Relaxed surfaces of ScPt2Mg (Fm-3m)

Miller indices refer to the conventional cell with roughly a = 6.4 Å. A slab's termination, or an adsorbate's site, needn't be the most stable one. Unless it was free, the lattice is the bulk crystal's, which may come from another functional.

A (110) slab (7 Mg, 14 Pt and 7 Sc atoms), relaxed in r2SCAN:
28
Lattice="4.5501 0 0 0 6.4349 0 0 0 28.5504" pbc="T T F"
Mg 0 3.217 7.32
Sc 0 0 7.472
Pt 2.275 1.623 7.61
Pt 2.275 4.811 7.61
Mg 2.275 0 9.747
Pt 0 1.609 9.723
Sc 2.275 3.217 9.721
Pt 0 4.826 9.723
Sc 0 0 11.997
Pt 2.275 1.611 12.018
Mg 0 3.217 12.005
Pt 2.275 4.824 12.018
Mg 2.275 0 14.275
Pt 0 1.608 14.275
Sc 2.275 3.217 14.275
Pt 0 4.827 14.275
Pt 2.275 1.611 16.533
Mg 0 3.217 16.546
Pt 2.275 4.824 16.533
Sc 0 0 16.554
Mg 2.275 0 18.804
Pt 0 1.609 18.827
Sc 2.275 3.217 18.829
Pt 0 4.826 18.827
Pt 2.275 1.623 20.94
Pt 2.275 4.811 20.94
Sc 0 0 21.078
Mg 0 3.217 21.231

A (331) slab (14 Mg, 28 Pt and 14 Sc atoms), relaxed in r2SCAN:
56
Lattice="9.1003 0 0 2.2751 9.9168 0 0 0 25.2338" pbc="T T F"
Mg 4.545 3.079 7.541
Pt 2.409 1.438 8.07
Pt 6.709 1.466 8.06
Sc 9.082 0.052 8.197
Sc 6.855 9.873 8.298
Pt 9.143 8.301 8.731
Pt 4.517 8.381 8.731
Mg 2.339 6.742 8.761
Mg 6.761 6.749 8.771
Pt 4.552 5.14 9.374
Pt 9.099 5.402 9.404
Sc 2.175 3.647 9.564
Sc 6.92 3.664 9.57
Pt 9.093 2.035 10.023
Pt 4.551 2.137 10.115
Mg 2.293 0.506 10.492
Mg 6.81 0.483 10.472
Pt 6.821 8.846 10.842
Pt 2.284 8.856 10.752
Sc 4.543 7.291 11.132
Sc 9.109 7.321 11.185
Pt 2.291 5.734 11.475
Pt 6.81 5.766 11.48
Mg 9.097 4.203 11.829
Mg 4.553 4.194 11.885
Pt 6.837 2.632 12.167
Pt 2.264 2.664 12.189
Sc 9.104 1.037 12.59
Sc 4.547 1.051 12.644
Pt 4.562 9.34 13.045
Pt 9.088 9.373 13.067
Mg 2.272 7.811 13.349
Mg 6.829 7.802 13.405
Pt 9.115 6.239 13.754
Pt 4.534 6.271 13.759
Sc 6.817 4.684 14.048
Sc 2.282 4.714 14.102
Pt 9.105 3.159 14.392
Pt 4.542 3.148 14.482
Mg 2.258 1.582 14.742
Mg 6.84 1.605 14.762
Pt 2.274 9.868 15.118
Pt 4.557 0.053 15.211
Sc 9.006 8.341 15.664
Sc 4.65 8.357 15.67
Pt 6.826 6.602 15.829
Pt 2.274 6.865 15.86
Pt 2.309 3.624 16.502
Pt 6.782 3.703 16.503
Mg 4.486 5.263 16.472
Mg 9.164 5.256 16.463
Sc 9.071 2.132 16.936
Sc 4.569 2.036 17.037
Pt 2.141 0.649 17.163
Pt 6.941 0.621 17.174
Mg 2.28 8.926 17.692

A (111) slab (8 Mg, 16 Pt and 8 Sc atoms), relaxed in r2SCAN:
32
Lattice="4.5501 0 0 0 7.8811 0 0 0 29.7607" pbc="T T F"
Mg 0 2.689 7.542
Pt 2.275 1.506 8.566
Pt 0 5.184 8.615
Sc 0 7.877 9.171
Sc 2.275 4.041 9.327
Pt 2.275 6.676 10.21
Pt 0 2.6 10.303
Mg 2.275 1.347 11.19
Mg 0 5.28 11.207
Pt 0 0.018 12.04
Pt 2.275 3.964 12.119
Sc 0 2.636 13.032
Sc 2.275 6.587 12.984
Pt 2.275 1.329 13.96
Pt 0 5.251 13.98
Mg 2.275 3.949 14.91
Mg 0 7.872 14.851
Pt 0 2.612 15.801
Pt 2.275 6.571 15.781
Sc 2.275 1.305 16.729
Sc 0 5.234 16.777
Pt 0 7.857 17.642
Pt 2.275 3.923 17.721
Mg 0 2.594 18.571
Mg 2.275 6.542 18.554
Pt 2.275 1.34 19.458
Pt 0 5.146 19.551
Sc 0 7.781 20.434
Sc 2.275 3.945 20.59
Pt 2.275 6.637 21.145
Pt 0 2.435 21.194
Mg 2.275 1.252 22.218

A (211) slab (8 Mg, 16 Pt and 8 Sc atoms), relaxed in r2SCAN:
32
Lattice="4.5501 0 0 0 11.1455 0 0 0 24.0946" pbc="T T F"
Mg 0 1.875 7.406
Sc 0 7.465 7.575
Pt 0 4.671 7.705
Pt 0 10.28 7.725
Pt 2.275 1.021 8.713
Sc 2.275 3.755 8.681
Pt 2.275 6.589 8.746
Mg 2.275 9.368 8.675
Sc 0 0.041 10.098
Pt 0 2.798 10.09
Mg 0 5.593 10.145
Pt 0 8.368 10.12
Mg 2.275 1.845 11.33
Pt 2.275 4.608 11.349
Sc 2.275 7.428 11.374
Pt 2.275 10.194 11.381
Pt 0 0.952 12.714
Sc 0 3.717 12.721
Pt 0 6.537 12.746
Mg 0 9.301 12.765
Mg 2.275 5.552 13.95
Pt 2.275 2.778 13.974
Pt 2.275 8.347 14.005
Sc 2.275 11.104 13.996
Pt 0 4.556 15.348
Mg 0 1.777 15.42
Sc 0 7.39 15.413
Pt 0 10.125 15.382
Pt 2.275 0.865 16.37
Pt 2.275 6.474 16.39
Sc 2.275 3.681 16.52
Mg 2.275 9.27 16.689
